Relaxed surfaces of LaBi2O4I (P4/mmm)

Miller indices refer to the conventional cell with roughly a = 4.0 Å, c = 9.5 Å. A slab's termination, or an adsorbate's site, needn't be the most stable one. Unless it was free, the lattice is the bulk crystal's, which may come from another functional.

A (001) slab (8 Bi, 4 I, 4 La and 16 O atoms), relaxed in r2SCAN+rVV10:
32
Lattice="5.5933 0 0 0 5.5933 0 0 0 34.5938" pbc="T T F"
I 0 0 7.689
Bi 2.797 0 9.846
Bi 0 2.797 9.846
O 1.412 1.412 10.913
O 4.181 1.412 10.913
O 1.412 4.181 10.913
O 4.181 4.181 10.913
La 0 0 12.412
La 2.797 2.797 12.441
O 1.394 1.394 13.941
O 4.199 1.394 13.941
O 1.394 4.199 13.941
O 4.199 4.199 13.941
Bi 2.797 0 15.002
Bi 0 2.797 15.002
I 0 0 17.302
I 2.797 2.797 17.291
Bi 2.797 0 19.592
Bi 0 2.797 19.592
O 1.403 1.403 20.653
O 4.19 1.403 20.653
O 1.403 4.19 20.653
O 4.19 4.19 20.653
La 0 0 22.153
La 2.797 2.797 22.182
O 1.384 1.384 23.681
O 4.209 1.384 23.681
O 1.384 4.209 23.681
O 4.209 4.209 23.681
Bi 2.797 0 24.748
Bi 0 2.797 24.748
I 2.797 2.797 26.905

A (001) slab (12 Bi, 6 I, 6 La and 24 O atoms), relaxed in r2SCAN+rVV10 with the first 18 atoms held:
48
Lattice="5.5933 0 0 0 5.5933 0 0 0 44.0707" pbc="T T F"
I 0 0 17.297
I 2.797 2.797 17.297
Bi 2.797 0 19.499
Bi 0 2.797 19.499
O 1.398 1.398 20.541
O 4.195 1.398 20.541
O 1.398 4.195 20.541
O 4.195 4.195 20.541
La 0 0 22.035
La 2.797 2.797 22.035
O 1.398 1.398 23.529
O 4.195 1.398 23.529
O 1.398 4.195 23.529
O 4.195 4.195 23.529
Bi 2.797 0 24.571
Bi 0 2.797 24.571
I 0 0 26.774
I 2.797 2.797 26.774
I 0 0 7.689
Bi 2.797 0 9.846
Bi 0 2.797 9.846
O 1.412 1.412 10.913
O 4.181 1.412 10.913
O 1.412 4.181 10.913
O 4.181 4.181 10.913
La 0 0 12.412
La 2.797 2.797 12.441
O 1.394 1.394 13.941
O 4.199 1.394 13.941
O 1.394 4.199 13.941
O 4.199 4.199 13.941
Bi 2.797 0 15.002
Bi 0 2.797 15.002
Bi 2.797 0 29.068
Bi 0 2.797 29.068
O 1.403 1.403 30.13
O 4.19 1.403 30.13
O 1.403 4.19 30.13
O 4.19 4.19 30.13
La 0 0 31.63
La 2.797 2.797 31.659
O 1.384 1.384 33.158
O 4.209 1.384 33.158
O 1.384 4.209 33.158
O 4.209 4.209 33.158
Bi 2.797 0 34.225
Bi 0 2.797 34.225
I 2.797 2.797 36.382
